Relaxed crystal structures

Au2Sn2O3 (P4/nmm), relaxed in r2SCAN+rVV10:
{"group": "P4/nmm", "origin": 2, "cell": {"a": 3.63, "c": 14.863}, "sites": [["Au", "2c", 0.25, 0.25, 0.3702], ["Au", "2c", 0.25, 0.25, 0.5556], ["Sn", "2c", 0.25, 0.25, 0.0845], ["Sn", "2c", 0.25, 0.25, 0.7491], ["O", "2a", 0.75, 0.25, 0], ["O", "4f", 0.75, 0.25, 0.17]]}

Au2Sn2O3 (Pm), relaxed in r2SCAN+rVV10:
{"group": "Pm", "cell": {"a": 4.618, "b": 3.254, "c": 14.215, "beta": 97.08}, "sites": [["Sn", "1a", 0, 0, 0], ["Sn", "1b", 0.5704, 0.5, 0.172], ["Sn", "1a", 0.1343, 0, 0.3415], ["Sn", "1b", 0.6949, 0.5, 0.5137], ["O", "1b", 0.8503, 0.5, 0.0708], ["O", "1a", 0.3592, 0, 0.1019], ["O", "1a", 0.7848, 0, 0.2389], ["O", "1b", 0.2982, 0.5, 0.2743], ["O", "1b", 0.9748, 0.5, 0.4108], ["O", "1a", 0.4906, 0, 0.4429], ["Au", "1a", 0.9438, 0, 0.6636], ["Au", "1b", 0.4318, 0.5, 0.6762], ["Au", "1a", 0.6233, 0, 0.8374], ["Au", "1b", 0.1368, 0.5, 0.8485]]}

Au2Sn2O3 (P21/c), relaxed in r2SCAN+rVV10:
{"group": "P2_1/c", "cell": {"a": 15.416, "b": 4.797, "c": 5.759, "beta": 99.62}, "sites": [["Au", "4e", 0.0606, 0.2399, 0.2787], ["Au", "4e", 0.1083, 0.7457, 0.5483], ["Sn", "4e", 0.2375, 0.0097, 0.8594], ["Sn", "4e", 0.4136, 0.504, 0.1189], ["O", "4e", 0.2938, 0.1982, 0.5946], ["O", "4e", 0.357, 0.7046, 0.3746], ["O", "4e", 0.4667, 0.2017, 0.3575]]}

Au2Sn2O3 (Pm), relaxed in r2SCAN+rVV10:
{"group": "Pm", "cell": {"a": 4.737, "b": 3.22, "c": 66.492, "beta": 89.21}, "sites": [["Sn", "1a", 0, 0, 0], ["Sn", "1b", 0.4967, 0.5, 0.0361], ["Sn", "1a", -0.0115, 0, 0.0716], ["Sn", "1b", 0.4824, 0.5, 0.1072], ["Sn", "1a", -0.0249, 0, 0.1428], ["Sn", "1b", 0.4684, 0.5, 0.1784], ["Sn", "1a", -0.0385, 0, 0.214], ["Sn", "1b", 0.4547, 0.5, 0.2496], ["Sn", "1a", -0.0522, 0, 0.2852], ["Sn", "1b", 0.4409, 0.5, 0.3208], ["Sn", "1a", -0.0659, 0, 0.3564], ["Sn", "1b", 0.4271, 0.5, 0.392], ["Sn", "1a", -0.0794, 0, 0.4276], ["Sn", "1b", 0.4131, 0.5, 0.4632], ["Sn", "1a", -0.0927, 0, 0.4988], ["Sn", "1b", 0.3974, 0.5, 0.5349], ["O", "1b", 0.8162, 0.5, 0.0146], ["O", "1a", 0.3169, 0, 0.0209], ["O", "1a", 0.6851, 0, 0.0497], ["O", "1b", 0.1802, 0.5, 0.0571], ["O", "1b", 0.7917, 0.5, 0.0852], ["O", "1a", 0.2936, 0, 0.093], ["O", "1a", 0.6748, 0, 0.1208], ["O", "1b", 0.1706, 0.5, 0.1288], ["O", "1b", 0.7774, 0.5, 0.1564], ["O", "1a", 0.2778, 0, 0.1645], ["O", "1a", 0.6607, 0, 0.1921], ["O", "1b", 0.1579, 0.5, 0.2001], ["O", "1b", 0.7643, 0.5, 0.2278], ["O", "1a", 0.2634, 0, 0.2358], ["O", "1a", 0.6463, 0, 0.2634], ["O", "1b", 0.1447, 0.5, 0.2714], ["O", "1b", 0.7511, 0.5, 0.299], ["O", "1a", 0.249, 0, 0.3071], ["O", "1a", 0.632, 0, 0.3347], ["O", "1b", 0.1316, 0.5, 0.3427], ["O", "1b", 0.738, 0.5, 0.3703], ["O", "1a", 0.2345, 0, 0.3784], ["O", "1a", 0.6173, 0, 0.406], ["O", "1b", 0.1184, 0.5, 0.414], ["O", "1b", 0.726, 0.5, 0.4418], ["O", "1a", 0.2211, 0, 0.4497], ["O", "1a", 0.5999, 0, 0.4777], ["O", "1b", 0.1021, 0.5, 0.4852], ["O", "1b", 0.7199, 0.5, 0.5138], ["O", "1a", 0.2165, 0, 0.5205], ["Au", "1a", 0.5972, 0, 0.5662], ["Au", "1b", 0.0809, 0.5, 0.5696], ["Au", "1a", 0.1911, 0, 0.6043], ["Au", "1b", 0.6828, 0.5, 0.6029], ["Sn", "1a", 0.8291, 0, 0.6399], ["Au", "1b", 0.3279, 0.5, 0.6401], ["Au", "1a", 0.4916, 0, 0.6763], ["Au", "1b", -0.0048, 0.5, 0.6774], ["Au", "1a", 0.1729, 0, 0.7137], ["Sn", "1b", 0.6693, 0.5, 0.7137], ["Au", "1a", 0.8263, 0, 0.7498], ["Au", "1b", 0.3226, 0.5, 0.7502], ["Au", "1a", 0.4464, 0, 0.7849], ["Au", "1b", -0.0573, 0.5, 0.7851], ["Sn", "1a", 0.099, 0, 0.8214], ["Au", "1b", 0.5963, 0.5, 0.8212], ["Au", "1a", 0.7709, 0, 0.8577], ["Au", "1b", 0.2765, 0.5, 0.8586], ["Au", "1a", 0.4461, 0, 0.8954], ["Sn", "1b", 0.9422, 0.5, 0.8944], ["Au", "1a", 0.0859, 0, 0.9312], ["Au", "1b", 0.5798, 0.5, 0.9312], ["Au", "1a", 0.6966, 0, 0.9654], ["Au", "1b", 0.2097, 0.5, 0.9681]]}

Au2Sn2O3 (P-1), relaxed in r2SCAN+rVV10:
{"group": "P-1", "cell": {"a": 5.747, "b": 4.781, "c": 30.075, "alpha": 85.42, "beta": 88.22, "gamma": 90}, "sites": [["Sn", "1a", 0, 0, 0], ["Sn", "1e", 0.5, 0.5, 0], ["Sn", "2i", 0.6725, 0.9548, 0.0882], ["Sn", "2i", 0.1724, 0.4566, 0.0882], ["Sn", "2i", 0.3438, 0.9141, 0.1762], ["Sn", "2i", 0.8443, 0.4093, 0.1762], ["Sn", "2i", 0.0104, 0.859, 0.2657], ["Sn", "2i", 0.5089, 0.3728, 0.2652], ["O", "2i", 0.7065, 0.1816, 0.0271], ["O", "2i", 0.2065, 0.2913, 0.027], ["O", "2i", 0.4658, 0.6646, 0.0613], ["O", "2i", 0.9659, 0.7739, 0.0613], ["O", "2i", 0.3805, 0.14, 0.1154], ["O", "2i", 0.8807, 0.2439, 0.1155], ["O", "2i", 0.1371, 0.6212, 0.1497], ["O", "2i", 0.637, 0.7283, 0.1497], ["O", "2i", 0.0568, 0.0995, 0.2049], ["O", "2i", 0.5569, 0.1948, 0.2046], ["O", "2i", 0.307, 0.6864, 0.2375], ["O", "2i", 0.8061, 0.5756, 0.2376], ["Au", "2i", 0.2632, 0.0891, 0.3315], ["Au", "2i", 0.7627, 0.0881, 0.3313], ["Au", "2i", 0.0129, 0.5674, 0.3569], ["Au", "2i", 0.5117, 0.5842, 0.3583], ["Au", "2i", 0.0123, 0.0412, 0.4154], ["Au", "2i", 0.5092, 0.0511, 0.4157], ["Sn", "2i", 0.2551, 0.5197, 0.4533], ["Au", "2i", 0.7583, 0.5333, 0.445], ["Au", "2i", 0.2498, -0.0072, 0.5021]]}

Au2Sn2O3 (I213), relaxed in r2SCAN+rVV10:
{"group": "I2_13", "cell": {"a": 8.216}, "sites": [["Sn", "8a", 1.0187, 1.0187, 1.0187], ["Au", "8a", 0.3431, 0.3431, 0.3431], ["O", "12b", 0.9553, 0, 0.25]]}

Au2Sn2O3 (P1), relaxed in r2SCAN+rVV10:
{"group": "P1", "cell": {"a": 5.763, "b": 4.778, "c": 40.821, "alpha": 87.48, "beta": 89.94, "gamma": 90.29}, "sites": [["Sn", "1a", 0, 0, 0], ["Sn", "1a", 0.4998, 0.5, 0], ["Sn", "1a", 0.6864, 0.977, 0.0646], ["Sn", "1a", 0.1866, 0.4766, 0.0647], ["Sn", "1a", 0.3744, 0.9522, 0.1294], ["Sn", "1a", 0.8724, 0.4539, 0.1293], ["Sn", "1a", 0.059, 0.9332, 0.1935], ["Sn", "1a", 0.56, 0.428, 0.1944], ["Sn", "1a", 0.7476, 0.8932, 0.2595], ["Sn", "1a", 0.2381, 0.4071, 0.2589], ["Sn", "1a", 0.3134, 0.0232, 0.9353], ["Sn", "1a", 0.8134, 0.5234, 0.9353], ["Sn", "1a", 0.6266, 0.0475, 0.8706], ["Sn", "1a", 0.1266, 0.5456, 0.8706], ["Sn", "1a", 0.9408, 0.0672, 0.806], ["Sn", "1a", 0.441, 0.5724, 0.806], ["Sn", "1a", 0.2606, 0.1013, 0.7404], ["Sn", "1a", 0.7613, 0.5862, 0.7404], ["O", "1a", 0.7101, 0.1869, 0.0195], ["O", "1a", 0.21, 0.2989, 0.0197], ["O", "1a", 0.3976, 0.1642, 0.0844], ["O", "1a", 0.8963, 0.2758, 0.0843], ["O", "1a", 0.0843, 0.1414, 0.1487], ["O", "1a", 0.5855, 0.2487, 0.1495], ["O", "1a", 0.7762, 0.1219, 0.2152], ["O", "1a", 0.2687, 0.2296, 0.2137], ["O", "1a", 0.476, 0.6782, 0.0449], ["O", "1a", 0.976, 0.7895, 0.045], ["O", "1a", 0.1629, 0.6546, 0.1097], ["O", "1a", 0.6625, 0.7655, 0.1096], ["O", "1a", 0.8473, 0.6329, 0.1743], ["O", "1a", 0.3503, 0.743, 0.1746], ["O", "1a", 0.5349, 0.604, 0.2399], ["O", "1a", 0.0357, 0.7136, 0.2376], ["O", "1a", 0.289, 0.8123, 0.9802], ["O", "1a", 0.7893, 0.7018, 0.9801], ["O", "1a", 0.6019, 0.835, 0.9153], ["O", "1a", 0.1022, 0.7259, 0.9153], ["O", "1a", 0.9134, 0.8553, 0.8505], ["O", "1a", 0.4135, 0.7525, 0.8504], ["O", "1a", 0.2229, 0.8747, 0.7848], ["O", "1a", 0.7234, 0.7801, 0.7849], ["O", "1a", 0.5232, 0.3225, 0.9548], ["O", "1a", 0.0236, 0.2102, 0.9548], ["O", "1a", 0.8369, 0.3451, 0.8901], ["O", "1a", 0.3372, 0.2341, 0.89], ["O", "1a", 0.1517, 0.3671, 0.8253], ["O", "1a", 0.652, 0.2588, 0.8252], ["O", "1a", 0.4679, 0.3925, 0.7607], ["O", "1a", 0.9684, 0.2804, 0.7606], ["O", "1a", 0.4599, 0.0926, 0.276], ["Sn", "1a", 0.4961, 0.1514, 0.3265], ["Au", "1a", 0.9841, 0.1453, 0.3081], ["Au", "1a", 0.234, 0.6238, 0.3268], ["Au", "1a", 0.7453, 0.6408, 0.3257], ["Au", "1a", 0.2141, -0.0107, 0.3787], ["Au", "1a", 0.7251, -0.0218, 0.3828], ["Au", "1a", -0.0295, 0.4799, 0.3939], ["Au", "1a", 0.464, 0.4772, 0.4008], ["Au", "1a", -0.0124, -0.0137, 0.4408], ["Au", "1a", 0.4748, -0.0258, 0.4417], ["Sn", "1a", 0.2336, 0.4755, 0.4682], ["Au", "1a", 0.7412, 0.4778, 0.4609], ["Au", "1a", 0.2371, 0.9635, 0.505], ["Au", "1a", 0.7376, 0.9651, 0.5007], ["Au", "1a", 0.2398, 0.449, 0.5435], ["Sn", "1a", 0.7393, 0.451, 0.5361], ["Au", "1a", -0.0171, 0.9402, 0.5652], ["Au", "1a", 0.4929, 0.9381, 0.565], ["Au", "1a", -0.0147, 0.4182, 0.6065], ["Au", "1a", 0.4906, 0.4144, 0.6069], ["Sn", "1a", 0.2366, 0.9068, 0.6277], ["Au", "1a", 0.7363, 0.902, 0.6283], ["Au", "1a", 0.2467, 0.3903, 0.6739], ["Au", "1a", 0.7459, 0.3744, 0.6712], ["Au", "1a", -0.0054, 0.8721, 0.6914], ["Au", "1a", 0.505, 0.8739, 0.692]]}

Au2Sn2O3 (P1), relaxed in r2SCAN+rVV10:
{"group": "P1", "cell": {"a": 5.755, "b": 4.775, "c": 30.089, "alpha": 85.38, "beta": 88.27, "gamma": 90}, "sites": [["Sn", "1a", 0, 0, 0], ["Sn", "1a", 0.5, 0.5, 0], ["Sn", "1a", 0.6732, 0.9544, 0.0881], ["Sn", "1a", 0.1732, 0.4562, 0.0881], ["Sn", "1a", 0.3454, 0.9133, 0.1761], ["Sn", "1a", 0.8458, 0.4083, 0.1761], ["Sn", "1a", 0.0131, 0.8571, 0.2656], ["Sn", "1a", 0.512, 0.3724, 0.2652], ["Sn", "1a", 0.3268, 0.0457, 0.9119], ["Sn", "1a", 0.8269, 0.5438, 0.9119], ["Sn", "1a", 0.6545, 0.0866, 0.8239], ["Sn", "1a", 0.1544, 0.5921, 0.8238], ["Sn", "1a", 0.9868, 0.1433, 0.7345], ["Sn", "1a", 0.4876, 0.6266, 0.7346], ["O", "1a", 0.7071, 0.1819, 0.0271], ["O", "1a", 0.2071, 0.2907, 0.027], ["O", "1a", 0.466, 0.6647, 0.0613], ["O", "1a", 0.966, 0.7732, 0.0613], ["O", "1a", 0.3819, 0.14, 0.1154], ["O", "1a", 0.8821, 0.2428, 0.1155], ["O", "1a", 0.138, 0.6209, 0.1496], ["O", "1a", 0.6379, 0.7272, 0.1496], ["O", "1a", 0.0589, 0.0988, 0.2049], ["O", "1a", 0.5591, 0.1934, 0.2046], ["O", "1a", 0.3084, 0.6837, 0.2373], ["O", "1a", 0.8078, 0.5759, 0.2374], ["O", "1a", 0.2929, 0.8181, 0.9729], ["O", "1a", 0.7929, 0.7094, 0.9729], ["O", "1a", 0.534, 0.3354, 0.9387], ["O", "1a", 0.0339, 0.2269, 0.9387], ["O", "1a", 0.618, 0.8599, 0.8845], ["O", "1a", 0.1179, 0.7574, 0.8845], ["O", "1a", 0.8621, 0.3792, 0.8503], ["O", "1a", 0.362, 0.2727, 0.8503], ["O", "1a", 0.941, 0.9012, 0.7951], ["O", "1a", 0.4412, 0.8066, 0.7952], ["O", "1a", 0.6916, 0.3166, 0.7627], ["O", "1a", 0.1919, 0.4248, 0.7625], ["Au", "1a", 0.2637, 0.0864, 0.3307], ["Au", "1a", 0.7622, 0.084, 0.3309], ["Au", "1a", 0.0128, 0.5634, 0.3558], ["Au", "1a", 0.5116, 0.5805, 0.3574], ["Au", "1a", 0.0134, 0.0374, 0.4146], ["Au", "1a", 0.5068, 0.0486, 0.4153], ["Sn", "1a", 0.256, 0.5199, 0.4543], ["Au", "1a", 0.7597, 0.5298, 0.4446], ["Au", "1a", 0.2534, 0.994, 0.5039], ["Sn", "1a", 0.7535, 0.0035, 0.5001], ["Au", "1a", 0.7488, 0.4763, 0.5528], ["Au", "1a", 0.248, 0.4698, 0.5561], ["Au", "1a", 0.9927, 0.9597, 0.5857], ["Au", "1a", 0.4948, 0.9554, 0.5856], ["Au", "1a", 0.9891, 0.4363, 0.6428], ["Au", "1a", 0.4907, 0.4229, 0.6425], ["Au", "1a", 0.7385, 0.914, 0.669], ["Au", "1a", 0.2389, 0.9187, 0.6697]]}

Au2Sn2O3 (Pmn21), relaxed in r2SCAN+rVV10:
{"group": "Pmn2_1", "cell": {"a": 3.219, "b": 41.775, "c": 4.69}, "sites": [["Au", "2a", 0.5, -0.0061, 0.0004], ["Au", "2a", 0.5, 0.062, 0.5008], ["Au", "2a", 0, 0.1191, 0.5], ["Au", "2a", 0, 0.8223, 0.0035], ["Au", "2a", 0, 0.8954, 0.5001], ["Au", "2a", 0.5, 0.9509, 0.5008], ["Sn", "2a", 0, 0.1627, 0.0022], ["Sn", "2a", 0, 0.3, -0.0369], ["Sn", "2a", 0, 0.4143, -0.0365], ["Sn", "2a", 0, 0.5286, -0.0365], ["Sn", "2a", 0, 0.6428, -0.0365], ["Sn", "2a", 0, 0.7583, -0.0398], ["O", "2a", 0, 0.2617, 0.2483], ["O", "2a", 0, 0.335, 0.6617], ["O", "2a", 0, 0.3782, 0.2617], ["O", "2a", 0, 0.4496, 0.6614], ["O", "2a", 0, 0.4931, 0.2648], ["O", "2a", 0, 0.5643, 0.6632], ["O", "2a", 0, 0.6077, 0.2657], ["O", "2a", 0, 0.6795, 0.669], ["O", "2a", 0, 0.7225, 0.2635]]}
